Relaxed structures: amorphous SiO2/HfO2 with an oxide layer of 50% Nd and 50% Sm

Each slab has the added oxide between SiO2 below and HfO2 above. Learned potentials melted, quenched and relaxed it. DFT then relaxed only its middle, for up to 12 steps.

A slab (Hf24Nd4O108Si24Sm4), relaxed in r2SCAN:
164
Lattice="10.5 0 0 0 10.5 0 0 0 29" pbc="T T F"
O 8.869 8.301 5.139
O 10.175 5.834 5.26
O 0.759 0.532 5.396
O 0.396 3.266 5.442
O 6.502 7.397 5.386
O 6.655 10.052 5.389
O 6.299 2.237 5.525
O 8.28 4 5.54
O 0.887 8.255 5.701
Si 10.03 7.358 5.827
Si 7.415 8.677 5.783
Si 9.808 4.388 5.935
O 5.803 4.938 5.938
Si 6.811 3.659 6.132
Si 0.844 1.93 6.247
Si 6.358 0.833 6.37
Si 0.954 9.727 6.382
Si 6.037 6.415 6.581
O 2.39 1.992 6.81
O 4.859 0.7 7.086
O 2.43 9.941 7.05
O 4.779 7.23 7.223
O 7.738 0.859 7.269
O 10.222 1.77 7.447
O 9.678 7.114 7.39
O 7.6 8.695 7.426
O 10.159 9.803 7.404
Si 3.263 0.778 7.521
O 9.866 4.404 7.549
O 6.827 3.411 7.729
O 7.197 6.24 7.74
Si 9.21 0.554 7.916
Si 8.287 7.394 8.158
O 2.878 5.903 8.291
O 4.265 3.652 8.547
Si 3.914 7.117 8.566
O 1.447 3.773 8.862
Si 5.831 3.715 9.041
Si 10.386 4.221 9.048
O 3.539 0.851 9.129
Si 2.932 4.402 9.18
O 8.913 0.134 9.455
O 6.233 0.021 9.576
O 8.523 7.508 9.723
O 9.43 3.128 9.794
Si 4.969 0.976 9.941
O 6.166 5.024 9.873
O 4.465 7.663 9.874
O 5.715 2.402 10.006
O 10.296 5.564 9.971
Si 7.626 0.079 10.467
O 3.017 4.357 10.768
Si 9.7 6.862 10.778
O 0.459 7.875 10.98
O 7.87 1.511 11.313
Si 8.913 2.816 11.317
Nd 6.554 6.726 11.309
O 4.537 0.622 11.478
O 2.77 9.04 11.483
O 7.413 9.531 11.651
O 8.112 4.104 11.887
O 8.759 6.678 12.027
Si 1.631 8.037 12.122
O 10.211 2.429 12.185
Si 3.288 10.354 12.292
Nd 1.933 3.256 12.443
O 2.139 0.968 12.471
O 2.116 6.535 12.542
Sm 6.36 0.803 13.267
O 6.366 5.57 13.348
Sm 10.482 0.242 13.385
Si 7.481 4.371 13.402
O 1.137 8.814 13.431
O 4.076 9.954 13.63
O 7.054 2.869 13.829
O 2.729 4.521 14.129
Si 2.262 6.062 14.135
O 8.366 0.48 14.272
O 8.617 4.707 14.527
O 4.69 1.84 14.785
O 0.505 1.897 14.778
O 0.766 6.321 14.81
O 3.278 7.088 14.87
O 6.172 9.57 15.056
O 10.164 9.46 15.419
Hf 4.36 0.014 15.609
Hf 8.21 9.433 15.648
Nd 8.685 2.465 15.716
Nd 5.567 7.08 15.665
O 2.282 0.205 15.786
O 8.06 7.415 15.806
Hf 9.577 5.808 15.939
Sm 1.532 8.387 15.948
Si 1.451 1.604 16.053
Hf 4.397 3.244 16.269
O 2.407 2.848 16.446
O 6.452 3.17 16.458
O 10.172 4.036 16.509
O 4.54 5.374 16.78
O 4.194 8.827 16.823
O 7.886 0.048 17.192
O 4.502 1.139 17.32
O 0.459 1.378 17.349
O 0.577 6.443 17.397
O 7.982 5.37 17.512
O 1.133 8.994 18.205
O 8.55 2.492 18.253
Hf 6.917 3.646 18.281
O 4.518 3.542 18.358
Sm 0.735 3.794 18.452
O 5.896 7.317 18.516
Hf 4.295 5.627 18.835
Hf 4.514 8.816 18.781
Hf 1.049 0.357 18.982
Hf 7.802 0.752 19.041
O 3.144 7.369 18.993
Hf 7.954 6.516 19.131
Hf 4.196 1.695 19.214
O 2.216 2.098 19.18
Hf 0.839 7.214 19.154
O 9.42 7.765 19.265
O 6.274 2.099 19.419
O 2.482 4.97 19.508
O 6.055 10.031 19.526
O 3.036 10.204 19.518
O 9.65 0.035 19.595
O 6.23 5.067 19.603
O 9.639 5.079 19.604
O 0.897 0.971 21.194
O 4.401 0.967 21.193
O 7.905 0.97 21.197
O 0.901 6.222 21.206
O 4.403 6.217 21.202
O 7.909 6.219 21.201
O 0.904 3.695 21.401
O 4.401 3.69 21.391
O 7.906 3.693 21.396
O 0.905 8.942 21.393
O 4.406 8.94 21.388
O 7.909 8.942 21.391
Hf 2.654 4.809 21.689
Hf 6.153 4.808 21.683
Hf 9.655 4.811 21.69
Hf 2.655 10.057 21.673
Hf 6.157 10.057 21.677
Hf 9.656 10.061 21.68
Hf 0.903 2.219 22.784
Hf 4.402 2.219 22.779
Hf 7.903 2.222 22.783
Hf 0.906 7.475 22.788
Hf 4.407 7.473 22.783
Hf 7.908 7.473 22.784
O 2.651 0.926 23.144
O 6.153 0.926 23.149
O 9.653 0.929 23.154
O 2.655 3.368 23.216
O 6.15 3.368 23.206
O 9.653 3.37 23.216
O 2.655 6.18 23.16
O 6.158 6.178 23.154
O 9.655 6.181 23.164
O 2.659 8.623 23.207
O 6.157 8.62 23.205
O 9.657 8.625 23.211

A slab (Hf24Nd4O108Si24Sm4), relaxed in r2SCAN:
164
Lattice="10.5 0 0 0 10.5 0 0 0 29" pbc="T T F"
O 4.819 0.511 5.08
O 2.461 5.691 5.243
O 5.513 8.206 5.232
O 1.726 8.403 5.347
O 7.354 10.024 5.347
O 10.147 10.12 5.32
O 2.208 0.648 5.408
O 3.628 3.132 5.434
O 5.112 5.533 5.42
O 7.657 6.452 5.385
O 10.402 6.494 5.614
Si 5.764 9.775 5.675
Si 3.611 1.467 5.756
Si 3.704 4.766 5.846
Si 6.106 6.777 5.823
Si 1.202 9.896 5.826
Si 1.471 6.856 5.881
Si 8.765 9.824 6.164
Si 8.962 6.721 6.355
O 8.879 8.307 6.76
O 5.441 9.821 7.282
O 8.666 0.412 7.354
O 3.866 1.414 7.357
O 6.324 6.992 7.429
O 1.096 9.805 7.431
O 8.414 3.063 7.502
O 3.632 4.993 7.467
O 1.766 6.825 7.49
O 8.94 5.704 7.635
Si 5.03 0.634 8.173
O 6.371 1.542 8.224
Si 7.987 1.631 8.151
Si 3.048 6.274 8.311
Si 8.961 4.293 8.432
O 4.09 7.516 8.51
O 0.04 3.918 8.792
Si 5.658 7.187 8.87
Si 1.266 10.429 8.902
O 0.365 1.284 9.035
O 2.624 0.612 9.415
O 4.941 0.155 9.739
O 8.345 1.444 9.741
Si 0.589 2.754 9.733
O 7.988 4.317 9.729
O 2.405 5.774 9.703
O 5.731 5.759 9.65
O 6.389 8.274 9.805
O 1.211 9.101 9.871
O 2.065 3.11 10.232
Si 3.672 0.558 10.629
Si 6.936 5.199 10.629
O 10.134 2.815 11.049
O 7.842 6.486 11.047
Si 8.937 1.683 11.212
Si 7.166 7.952 11.228
Si 2.164 5.806 11.294
Si 1.894 8.769 11.306
O 8.448 8.944 11.311
O 4.003 1.947 11.412
O 2.689 7.379 11.636
Si 2.838 3.091 11.675
O 2.962 9.987 11.689
O 9.906 0.461 11.761
O 6.264 4.566 11.919
O 3.249 4.681 11.922
O 0.779 5.616 12.042
O 0.609 8.817 12.302
Si 9.542 9.495 12.337
O 8.056 2.201 12.401
O 6.179 8.005 12.476
O 1.917 2.502 12.829
Sm 10.335 3.619 13.348
Nd 4.785 6.668 13.64
Sm 6.587 3.298 13.747
O 9.274 9.3 13.874
Nd 1.61 0.425 13.999
Nd 0.355 7.169 14.285
O 0.096 1.826 14.674
O 8.686 6.784 14.744
O 2.193 8.604 14.653
O 8.501 3.85 14.786
O 0.782 4.955 14.8
O 6.011 5.312 14.877
O 4.777 3.019 15.128
O 3.53 0.393 15.249
O 6.866 1.184 15.347
O 5.133 8.121 15.285
Nd 7.568 8.698 15.607
O 3.324 5.415 15.984
Hf 3.53 9.056 16.087
Hf 5.116 1.339 16.163
Sm 9.001 1.937 16.152
Hf 8.681 5.412 16.245
Hf 5.09 4.612 16.509
O 9.312 10.138 16.456
Hf 1.496 4.76 16.677
O 0.051 6.558 16.701
O 9.922 3.914 17.175
O 7.719 7.051 17.229
O 7.131 4.602 17.287
O 4.979 10.059 17.322
O 2.135 3.02 17.398
O 2.167 9.188 17.537
O 5.337 2.731 17.592
O 7.442 9.687 18.059
Si 9.012 10.153 18.066
O 5.005 5.939 18.288
O 1.935 5.988 18.325
O 9.114 1.258 18.464
Hf 0.069 7.115 18.628
O 9.904 8.991 18.758
Hf 7.06 6.093 18.901
O 9.14 5.796 19.104
Hf 5.801 9.579 19.177
O 3.752 1.076 19.326
Hf 2.239 2.608 19.334
O 4.034 8.362 19.429
Hf 2.402 9.721 19.406
Sm 9.229 3.374 19.493
Hf 3.438 6.33 19.526
Hf 5.285 2.624 19.557
O 3.771 3.995 19.67
O 1.248 0.854 19.895
O 0.876 3.967 19.93
O 6.692 4.154 19.902
O 6.548 7.8 19.887
O 6.311 0.883 19.96
O 1.506 7.854 19.958
O 2.629 2.568 21.572
O 7.882 2.568 21.59
O 2.625 6.066 21.572
O 7.877 6.071 21.589
O 2.631 9.581 21.573
O 7.886 9.578 21.59
O 0.1 2.568 21.776
O 5.356 2.57 21.782
O 0.097 6.067 21.773
O 5.351 6.072 21.776
O 0.103 9.57 21.778
O 5.357 9.573 21.781
Hf 1.217 0.82 22.058
Hf 6.471 0.821 22.076
Hf 1.213 4.318 22.056
Hf 6.467 4.321 22.072
Hf 1.212 7.819 22.055
Hf 6.466 7.821 22.073
Hf 3.877 2.569 23.163
Hf 9.134 2.565 23.173
Hf 3.875 6.069 23.16
Hf 9.131 6.066 23.172
Hf 3.879 9.573 23.161
Hf 9.136 9.568 23.173
O 2.586 0.825 23.534
O 2.582 4.321 23.529
O 7.836 4.319 23.546
O 2.583 7.822 23.524
O 7.837 7.821 23.546
O 5.026 0.82 23.595
O 7.84 0.82 23.552
O 10.283 0.817 23.593
O 5.022 4.323 23.59
O 10.279 4.317 23.591
O 5.022 7.82 23.592
O 10.279 7.814 23.588

A slab (Hf24Nd4O108Si24Sm4), relaxed in r2SCAN:
164
Lattice="10.5 0 0 0 10.5 0 0 0 29" pbc="T T F"
O 3.666 2.724 5.132
O 3.032 5.545 5.056
O 1.016 7.548 5.09
O 10.329 9.98 5.281
O 8.821 7.913 5.357
O 4.324 0.111 5.517
O 6.169 8.656 5.481
O 1.853 0.997 5.664
O 6.963 6.157 5.721
Si 2.386 6.914 5.738
O 3.54 8.05 5.718
O 9.912 2.078 5.777
Si 3.625 4.202 5.822
Si 10.304 8.427 5.759
Si 3.38 1.358 5.984
Si 7.364 7.682 6.024
Si 0.332 0.782 6.099
Si 4.714 9.126 6.062
O 7.902 3.769 6.209
O 5.187 4.408 6.189
O 10.488 4.592 6.501
Si 9.413 3.357 6.644
Si 6.7 4.818 6.566
O 2.556 3.998 7.045
O 1.871 6.428 7.221
O 10.494 8.426 7.389
Si 1.29 4.928 7.457
O 3.558 1.579 7.591
O 7.48 7.823 7.624
O 0.295 0.471 7.703
O 4.841 9.188 7.663
O 9.469 2.91 8.205
O 6.757 5.049 8.178
Si 10.331 9.633 8.478
O 4.723 3.605 8.805
O 8.781 9.747 8.936
Si 4.225 2.081 8.974
O 0.905 4.491 8.971
Si 7.723 8.498 9.062
Si 5.017 9.757 9.132
O 5.39 0.886 9.216
Si 5.609 4.852 9.338
Si 10.202 3.493 9.524
O 4.548 6.091 9.488
O 6.336 9.037 9.721
O 0.845 9.444 9.712
O 3.591 9.569 9.806
O 8.384 7.412 10.035
O 9.238 4.429 10.427
O 3.672 2.043 10.502
O 0.255 2.297 10.461
O 2.316 7.45 10.524
Si 2.208 9.104 10.561
O 6.198 4.539 10.825
Si 3.555 6.414 10.761
O 7.49 1.434 11.083
Hf 5.643 1.447 11.521
O 2.956 5.082 11.458
Si 8.627 7.67 11.642
O 4.462 7.292 11.817
Nd 9.383 0.778 11.907
Sm 1.978 2.703 11.943
O 2.17 9.874 11.94
Si 9.42 4.869 11.981
O 9.172 9.109 11.957
O 9.646 6.484 12.144
O 7.162 7.401 12.275
Si 6.451 4.344 12.445
O 5.246 10.426 12.486
O 0.265 4.244 12.602
O 8.041 4.443 12.737
O 5.836 2.93 12.919
Si 5.704 7.159 12.857
O 5.716 5.548 13.3
Sm 1.887 5.745 13.373
O 0.772 1.506 13.492
Sm 3.545 9.603 13.772
O 2.65 3.67 13.907
O 8.621 1.367 14.113
O 1.9 7.858 14.113
O 5.325 7.958 14.175
Si 10.132 1.299 14.76
O 3.597 1.032 14.851
Hf 2.194 2.291 15.185
O 3.074 6.107 15.473
O 0.014 10.429 15.498
O 0.058 2.633 15.634
Nd 6.849 2.153 15.689
Si 2.237 7.528 15.681
Nd 5.351 6.299 15.875
O 6.534 4.269 16.004
O 3.299 8.704 16.108
O 0.993 7.479 16.668
O 2.37 2.981 16.982
O 8.231 2.684 17.469
Nd 10.427 4.051 17.538
Sm 10.309 9.282 17.474
O 5.387 7.963 17.737
O 8.357 0.122 17.809
O 8.388 7.978 17.76
O 5.286 0.07 17.875
O 5.209 2.793 17.89
O 8.531 5.316 17.946
O 1.877 10.42 17.899
O 5.076 5.349 17.971
Hf 3.626 9.373 18.033
O 1.843 5.242 18.063
Hf 6.899 4.085 18.227
Hf 3.485 4.016 18.337
Hf 6.941 9.209 18.382
O 0.051 2.384 19.01
O 3.264 7.778 19.209
Hf 8.675 1.403 19.321
O 0.004 7.773 19.316
Hf 8.731 6.694 19.405
Hf 1.606 1.144 19.48
Hf 5.202 1.432 19.457
Hf 1.552 6.554 19.506
Hf 5.159 6.706 19.507
O 3.263 2.485 19.587
O 6.99 2.584 19.686
O 6.898 0.068 19.942
O 10.363 0.063 19.898
O 6.806 5.317 19.898
O 10.373 5.304 19.924
O 6.9 7.839 19.858
O 3.533 10.487 19.884
O 3.5 5.313 19.994
O 1.655 1.201 21.58
O 5.163 1.203 21.575
O 8.666 1.197 21.584
O 1.652 6.449 21.581
O 5.161 6.448 21.577
O 8.657 6.447 21.58
O 1.656 3.924 21.769
O 5.159 3.927 21.77
O 8.656 3.92 21.77
O 1.66 9.176 21.772
O 5.164 9.178 21.76
O 8.666 9.173 21.772
Hf 3.407 5.044 22.062
Hf 6.91 5.045 22.064
Hf 10.405 5.043 22.062
Hf 3.413 10.296 22.058
Hf 6.917 10.296 22.059
Hf 10.413 10.296 22.07
Hf 1.658 2.46 23.161
Hf 5.16 2.461 23.159
Hf 8.659 2.459 23.165
Hf 1.657 7.71 23.161
Hf 5.16 7.713 23.154
Hf 8.659 7.708 23.162
O 3.414 1.172 23.526
O 6.911 1.172 23.528
O 10.413 1.171 23.541
O 3.408 6.424 23.526
O 6.91 6.422 23.532
O 10.407 6.419 23.532
O 3.408 3.612 23.589
O 6.908 3.613 23.593
O 10.407 3.611 23.59
O 3.413 8.863 23.583
O 6.908 8.864 23.584
O 10.41 8.861 23.597

A slab (Hf24Nd4O108Si24Sm4), relaxed in r2SCAN:
164
Lattice="10.5 0 0 0 10.5 0 0 0 29" pbc="T T F"
O 9.397 2.346 5.002
O 0.727 4.237 5.035
O 8.346 4.826 5.009
Si 9.644 3.925 5.404
O 1.41 1.772 5.471
O 10.32 10.194 5.492
O 6.551 6.678 5.615
O 3.377 3.662 5.679
Si 10.37 1.303 5.788
Si 1.814 3.294 5.882
O 2.364 9.515 5.997
Si 7.235 5.285 6.125
O 4.699 8.564 6.221
O 6.019 4.172 6.27
Si 0.819 9.331 6.447
O 4.219 6.012 6.54
Si 5.361 7.169 6.607
Si 4.443 4.417 6.663
O 0.429 7.787 6.776
O 9.6 4.135 6.99
Si 3.451 9.07 7.125
O 9.992 1.498 7.369
O 1.483 3.366 7.48
O 7.773 5.666 7.635
O 0.869 9.965 7.947
O 2.749 7.837 7.962
Si 0.24 4.218 8.109
Si 1.226 7.245 8.124
O 5.928 7.349 8.135
O 4.053 10.207 8.128
O 4.112 3.984 8.188
O 0.948 5.666 8.22
Si 10.428 0.563 8.623
Si 7.176 6.606 8.87
O 9.121 10.183 8.975
O 5.419 1.617 9.052
Si 4.068 0.717 9.339
Si 4.497 2.965 9.32
O 8.243 7.766 9.254
O 3.134 2.061 9.509
O 10.178 3.772 9.556
O 0.828 7.703 9.633
O 0.451 1.325 9.932
Si 8.612 9.114 10.028
O 6.815 5.949 10.33
O 5.205 3.753 10.492
O 8.512 1.899 10.566
Si 10.02 2.521 10.603
O 3.786 10.429 10.681
O 7.442 9.858 10.892
Si 0.702 8.02 11.198
O 9.715 8.762 11.214
Si 7.702 0.884 11.556
O 1.865 9.085 11.683
O 6.265 1.544 11.823
Si 5.674 3.056 11.896
Si 6.989 5.642 11.957
Si 2.967 10.301 12.046
O 10.385 2.925 12.104
O 6.939 4.037 12.281
O 0.744 6.867 12.331
O 8.383 6.249 12.486
O 4.32 2.966 12.689
O 8.531 0.531 12.88
O 5.806 6.234 12.939
O 2.155 0.831 12.986
O 4.162 9.686 12.971
Nd 10.191 4.888 13.351
Nd 8.39 8.619 13.369
Sm 10.435 1.121 14.045
Sm 1.962 8.338 14.04
O 10.44 9.373 14.114
O 3.639 6.823 14.326
Si 5.001 6.009 14.353
Nd 3.288 2.564 14.526
O 6.243 9.144 14.489
Si 4.821 9.921 14.478
O 1.107 3.283 14.639
O 4.693 4.451 14.831
O 4.923 0.947 15.096
O 8.892 2.89 15.064
O 3.48 9.445 15.295
O 8.694 7.561 15.366
O 10.264 5.273 15.63
O 5.753 6.402 15.8
O 7.889 0.595 15.962
O 1.649 7.568 16.118
Si 7.936 2.169 16.179
O 0.437 1.422 16.433
Hf 0.004 3.365 16.431
O 6.425 2.739 16.461
Hf 10.316 7.114 16.501
Sm 7.557 8.999 16.634
Sm 3.95 7.797 16.697
Hf 5.297 4.537 16.819
O 5.409 9.562 17.1
Hf 5.279 0.994 17.219
O 3.996 2.999 17.3
O 8.683 2.666 17.575
O 9.767 8.744 17.642
O 3.992 5.706 17.826
O 6.662 4.762 18.31
O 10.439 6.278 18.336
O 0.502 3.483 18.406
O 3.706 0.773 18.466
O 6.862 0.825 18.586
Nd 0.012 1.006 18.837
O 7.053 8.03 18.758
O 3.503 8.199 18.905
Hf 3.432 2.787 19.36
Hf 7.418 2.899 19.358
Hf 10.387 8.275 19.537
O 1.32 9.658 19.524
Hf 7.225 6.185 19.611
Hf 3.435 6.306 19.631
O 2.425 4.518 19.731
O 8.65 4.547 19.843
Hf 0.209 4.915 19.764
O 5.356 2.634 19.904
Hf 7.066 9.729 19.907
O 9.07 9.785 19.934
Hf 3.319 9.93 19.91
O 2.017 1.619 20.173
O 8.806 1.865 20.223
O 1.52 6.86 20.23
O 5.342 6.485 20.274
O 8.935 7.007 20.305
O 5.224 10.035 20.482
O 0.057 3.179 21.81
O 3.563 3.175 21.808
O 7.063 3.177 21.809
O 0.055 8.431 21.823
O 3.562 8.427 21.82
O 7.063 8.429 21.822
O 3.564 0.648 22.006
O 7.065 0.649 22.009
O 0.063 0.651 22.009
O 0.065 5.904 22.016
O 3.565 5.902 22.012
O 7.066 5.902 22.014
Hf 1.814 1.764 22.291
Hf 5.316 1.763 22.291
Hf 8.813 1.767 22.294
Hf 1.814 7.016 22.305
Hf 5.316 7.015 22.305
Hf 8.814 7.02 22.309
Hf 0.065 4.428 23.398
Hf 3.565 4.426 23.394
Hf 7.066 4.426 23.397
Hf 0.063 9.683 23.404
Hf 3.564 9.682 23.401
Hf 7.064 9.681 23.403
O 1.815 0.329 23.822
O 5.313 0.329 23.823
O 8.814 0.331 23.825
O 1.813 3.134 23.762
O 5.314 3.133 23.764
O 8.813 3.134 23.769
O 1.818 5.574 23.828
O 5.315 5.573 23.827
O 8.816 5.575 23.829
O 1.811 8.387 23.776
O 5.313 8.386 23.777
O 8.811 8.387 23.784

A slab (Hf24Nd4O108Si24Sm4), relaxed in r2SCAN:
164
Lattice="10.5 0 0 0 10.5 0 0 0 29" pbc="T T F"
O 9.19 0.723 5.027
O 6.332 1.3 5.007
O 3.861 0.31 5.17
O 1.359 10.039 5.253
O 3.289 8.157 5.434
O 3.444 5.372 5.586
Si 7.74 1.018 5.781
Si 2.856 9.693 5.816
Si 10.483 0.13 5.898
Si 4.929 1.329 5.86
O 4.402 2.863 5.94
Si 3.821 6.833 6.213
O 5.456 6.79 6.23
Si 3.469 4.04 6.536
O 7.414 4.981 6.5
O 1.947 3.514 6.586
O 8.003 7.577 6.596
O 7.447 10.14 6.563
O 9.841 3.925 6.734
O 0.426 1.409 6.769
O 7.867 2.301 6.768
O 9.927 9.384 6.772
Si 6.879 6.454 6.924
Si 0.567 2.962 7.16
Si 8.284 3.799 7.195
Si 8.409 9.022 7.201
O 5.157 0.792 7.394
O 3.045 9.826 7.446
O 3.082 6.84 7.691
O 3.98 4.497 8.041
O 5.314 8.679 8.214
Si 4.472 10.071 8.22
O 6.716 6.516 8.544
O 0.556 2.949 8.778
O 8.104 3.951 8.787
O 8.279 9.181 8.793
Si 2.941 6.96 9.302
Si 5.777 7.596 9.353
O 1.501 0.452 9.609
O 2.946 2.709 9.588
Si 3.458 4.26 9.581
O 4.053 10.355 9.741
Si 1.467 2.066 9.785
O 2.384 5.497 9.785
O 2.205 8.327 9.805
O 8.768 6.585 9.901
O 4.435 6.995 9.975
Si 8.241 5.003 10.071
Si 8.318 8.162 10.099
Si 2.553 9.867 10.296
O 6.73 8.147 10.53
O 4.419 4.248 10.873
O 6.874 4.896 10.927
O 9.386 4.372 11.021
O 9.245 8.924 11.137
O 1.196 2.367 11.349
Si 5.724 4.245 11.882
O 2.722 10.109 11.852
O 0.418 5.923 12.446
O 10.059 0.581 12.463
O 5.858 2.759 12.492
Si 9.774 4.774 12.54
Nd 3.703 1.509 12.617
Si 9.485 9.535 12.622
Si 0.453 1.896 12.724
O 10.114 3.243 13.162
O 5.483 5.229 13.158
O 0.134 8.56 13.247
Si 0.863 7.119 13.501
O 8.174 9.572 13.509
O 8.583 5.167 13.553
O 2.428 7.32 13.661
O 1.64 1.667 13.771
O 4.058 0.28 14.392
Sm 4.248 8.419 14.523
Nd 8.082 3.103 14.67
Si 5.598 5.687 14.725
O 6.434 7.077 14.806
O 0.326 6.497 14.921
O 4.137 6.073 15.239
O 9.496 1.434 15.437
Nd 8.615 6.556 15.596
Sm 7.964 10.274 15.608
O 6.335 4.57 15.687
Nd 1.099 0.568 15.857
O 6.343 1.875 15.88
O 5.79 9.564 15.983
Sm 2.159 6.347 16.178
O 2.689 8.639 16.197
O 9.488 8.726 16.216
Hf 4.682 0.791 16.25
O 2.892 1.926 16.406
O 8.943 4.324 16.446
Hf 6.115 3.494 17.513
O 1.183 4.579 17.684
O 4.246 4.505 17.751
O 0.765 2.001 17.896
O 8.056 7.218 17.913
O 8 10.042 17.945
O 4.193 10.086 17.933
O 4.782 2.058 18.005
Hf 9.743 3.374 18.039
O 0.97 7.298 18.017
O 4.168 7.255 18.034
O 0.908 9.881 17.965
O 7.875 2.466 18.109
Hf 2.693 3.208 18.102
Sm 6.097 8.626 18.112
Hf 9.65 8.723 18.266
Hf 2.632 8.723 18.376
O 6.446 4.889 18.956
O 9.611 4.892 19.347
Hf 4.428 5.879 19.436
Hf 7.857 0.916 19.546
Hf 0.997 5.943 19.532
Hf 0.852 0.739 19.581
Hf 4.506 0.79 19.633
Hf 7.942 6.112 19.599
O 2.686 4.821 19.715
O 6.157 10.14 19.739
O 2.68 2.152 19.847
O 9.646 10.144 19.786
O 2.626 10.123 19.867
O 9.697 2.185 19.965
O 6.154 7.207 20.008
O 2.609 7.357 20.015
O 9.668 7.389 19.985
O 6.16 2.124 20.103
O 0.914 0.972 21.663
O 4.411 0.973 21.665
O 7.913 0.972 21.664
O 0.915 6.223 21.668
O 4.412 6.222 21.668
O 7.91 6.224 21.668
O 0.912 3.494 21.856
O 4.412 3.495 21.861
O 7.913 3.495 21.859
O 0.912 8.744 21.859
O 4.415 8.747 21.857
O 7.911 8.744 21.862
Hf 2.662 2.377 22.149
Hf 6.162 2.377 22.149
Hf 9.662 2.376 22.148
Hf 2.663 7.627 22.152
Hf 6.161 7.625 22.154
Hf 9.662 7.626 22.153
Hf 0.913 4.96 23.247
Hf 4.412 4.961 23.25
Hf 7.912 4.96 23.247
Hf 0.913 10.211 23.245
Hf 4.414 10.211 23.246
Hf 7.913 10.21 23.247
O 2.661 1 23.621
O 6.163 0.995 23.616
O 9.662 0.996 23.617
O 6.159 6.246 23.624
O 9.663 6.247 23.622
O 2.662 6.251 23.624
O 2.66 3.809 23.675
O 6.163 3.805 23.678
O 9.663 3.807 23.676
O 2.664 9.061 23.674
O 6.162 9.055 23.683
O 9.663 9.057 23.679

A slab (Hf24Nd4O108Si24Sm4), relaxed in r2SCAN:
164
Lattice="10.5 0 0 0 10.5 0 0 0 29" pbc="T T F"
O 3.067 4.83 5.076
O 4.667 7.1 5.144
O 5.625 4.54 5.196
O 2.52 8.545 5.271
O 5.421 1.825 5.457
O 1.335 2.779 5.485
O 0.708 10.421 5.528
Si 4.436 5.567 5.59
O 0.04 7.7 5.606
O 4.965 9.688 5.589
O 9.241 5.176 5.716
Si 4.02 8.399 5.88
O 3.071 0.876 5.977
O 7.597 3.036 5.955
Si 1.106 8.886 5.988
Si 1.522 1.25 6.091
Si 5.995 3.208 6.061
Si 2.011 4.146 6.118
Si 4.64 0.647 6.222
Si 10.241 6.297 6.384
O 1.077 5.396 6.572
Si 8.636 4.002 6.686
O 4.352 5.691 7.211
O 9.753 3.099 7.427
O 2.792 3.655 7.471
O 3.855 8.33 7.51
O 1.115 1.322 7.636
O 5.402 3.393 7.585
O 1.316 8.785 7.615
O 5.012 0.699 7.806
O 7.817 4.798 7.842
O 9.558 6.74 7.803
Si 4.153 4.334 8.07
Si 10.461 2.067 8.444
Si 2.661 8.774 8.532
Si 8.626 5.834 8.772
O 5.907 9.185 8.96
O 9.448 0.979 9.178
Si 4.887 10.453 9.203
O 3.244 10.094 9.283
O 7.52 6.948 9.363
O 0.733 2.837 9.633
O 4.167 4.622 9.624
O 2.921 7.638 9.721
Si 6.876 8.327 9.924
O 9.32 5.13 10.027
O 8.1 9.333 10.361
Si 9.258 0.015 10.533
O 5.256 0.776 10.501
O 7.431 3.454 10.909
Si 3.936 7.771 11.008
O 5.642 7.878 11.026
O 0.187 9.961 11.012
Si 0.927 3.341 11.123
O 1.9 4.647 11.063
Si 3.499 4.829 11.051
Si 8.674 4.338 11.338
O 8.68 0.978 11.744
O 3.897 6.247 11.702
O 10.053 3.59 11.895
O 1.843 2.238 12.016
O 4.121 3.635 11.991
Nd 6.244 1.982 12.067
O 3.385 8.789 12.08
O 8.217 5.402 12.461
Sm 1.733 10.218 12.529
Si 3.008 2.934 12.99
Si 8.652 1.117 13.421
O 3.894 1.734 13.63
O 10.286 6.519 13.639
Nd 5.485 7.093 13.649
O 7.322 0.223 13.73
O 8.027 2.597 13.672
Si 8.769 5.995 13.892
O 2.329 3.934 13.994
O 10.105 0.731 14.087
O 1.231 8.95 14.241
O 7.583 6.975 14.333
O 5.191 9.156 14.533
O 5.28 4.892 14.744
Hf 1.257 6.989 14.858
O 8.942 4.824 15.034
O 3.402 7.005 15.02
Si 3.965 1.44 15.32
O 3.056 0.122 15.444
O 8.52 9.281 15.553
Hf 10.339 9.665 15.631
Hf 6.716 10.041 15.635
O 5.557 1.371 15.688
Nd 0.181 3.528 15.748
Sm 7.083 3.638 15.689
Hf 3.526 4.804 15.732
O 1.571 5.347 15.944
O 3.36 2.722 16.112
Hf 3.878 8.802 16.205
O 0.276 7.776 16.343
O 8.819 2.283 16.406
O 5.792 8.584 16.745
O 4.202 5.031 17.535
O 10.398 10.338 17.48
O 7.203 4.831 17.615
O 7.25 0.089 17.711
O 0.042 4.429 17.848
O 3.557 7.523 17.798
O 3.683 10.008 17.875
Sm 5.94 6.751 17.987
Hf 8.852 1.288 18.104
Nd 10.084 6.74 18.495
O 7.999 7.799 18.699
Sm 4.042 1.445 18.957
O 0.198 1.77 19.012
O 2.49 3.055 19.244
O 1.246 8.347 19.171
O 5.332 3.196 19.284
O 8.177 2.548 19.372
Hf 3.42 8.746 19.39
Hf 7.183 4.167 19.515
Hf 3.774 4.606 19.466
Hf 7.051 9.428 19.483
Hf 0.461 10.138 19.473
Hf 0.563 3.675 19.564
O 5.382 8.264 19.588
O 8.955 10.411 19.91
O 2.297 0.153 20.015
O 9.072 5.232 19.997
O 1.92 5.427 19.97
O 5.554 5.587 20
O 5.58 0.294 20.054
O 0.279 4.19 21.637
O 3.776 4.188 21.638
O 7.276 4.189 21.636
O 0.278 9.44 21.635
O 3.776 9.438 21.636
O 7.278 9.439 21.634
O 0.279 1.467 21.83
O 3.779 1.466 21.831
O 7.278 1.466 21.829
O 0.279 6.716 21.83
O 3.778 6.715 21.833
O 7.279 6.715 21.829
Hf 2.028 0.353 22.12
Hf 5.527 0.353 22.119
Hf 9.028 0.353 22.118
Hf 2.027 5.602 22.122
Hf 5.528 5.602 22.121
Hf 9.029 5.602 22.121
Hf 0.279 2.938 23.219
Hf 3.779 2.938 23.221
Hf 7.278 2.938 23.22
Hf 0.279 8.189 23.22
Hf 3.779 8.188 23.221
Hf 7.279 8.188 23.217
O 2.029 1.791 23.644
O 5.528 1.792 23.644
O 9.028 1.791 23.643
O 2.025 4.233 23.596
O 5.528 4.234 23.596
O 9.028 4.231 23.593
O 2.028 7.042 23.646
O 5.53 7.043 23.643
O 9.028 7.041 23.645
O 2.026 9.483 23.594
O 5.529 9.484 23.593
O 9.027 9.482 23.591
